Relaxed point defects in LuZn (Pm-3m)

Each is one defect in a periodic cell, named by the atoms that it adds and removes. Nearby atoms may have rearranged, and its site needn't be the most stable one. Unless it was free, the lattice is the bulk crystal's, which may come from another functional.

One Zn vacancy (Lu27Zn26), relaxed in r2SCAN:
53
Lattice="10.3806 0 0 0 10.3806 0 0 0 10.3806" pbc="T T T"
Lu 0.003 0.003 0.003
Lu 3.457 0.003 0.003
Lu 0.003 3.457 0.003
Lu 3.457 3.457 0.003
Lu 6.92 6.92 0.007
Zn 5.236 1.73 1.73
Zn 8.605 1.73 1.73
Zn 1.73 5.236 1.73
Zn 5.188 5.188 1.73
Zn 8.653 5.188 1.73
Zn 1.73 8.605 1.73
Zn 5.188 8.653 1.73
Zn 8.653 8.653 1.73
Lu 0.003 0.003 3.457
Lu 3.457 0.003 3.457
Lu 0.003 3.457 3.457
Lu 3.457 3.457 3.457
Lu 6.92 3.473 3.473
Lu 3.473 6.92 3.473
Lu 6.92 6.92 3.454
Lu 10.368 6.92 3.473
Lu 6.92 10.368 3.473
Zn 1.73 1.73 5.236
Zn 5.188 1.73 5.188
Zn 8.653 1.73 5.188
Zn 1.73 5.188 5.188
Zn 5.193 5.193 5.193
Zn 8.648 5.193 5.193
Zn 5.193 8.648 5.193
Zn 8.648 8.648 5.193
Zn 1.73 8.653 5.188
Lu 6.92 0.007 6.92
Lu 3.473 3.473 6.92
Lu 6.92 3.454 6.92
Lu 10.368 3.473 6.92
Lu 0.007 6.92 6.92
Lu 3.454 6.92 6.92
Lu 6.92 6.92 6.92
Lu 3.473 10.368 6.92
Lu 10.368 10.368 6.92
Zn 1.73 1.73 8.605
Zn 5.193 5.193 8.648
Zn 8.648 5.193 8.648
Zn 5.193 8.648 8.648
Zn 8.648 8.648 8.648
Zn 5.188 1.73 8.653
Zn 8.653 1.73 8.653
Zn 1.73 5.188 8.653
Zn 1.73 8.653 8.653
Lu 6.92 3.473 10.368
Lu 3.473 6.92 10.368
Lu 10.368 6.92 10.368
Lu 6.92 10.368 10.368
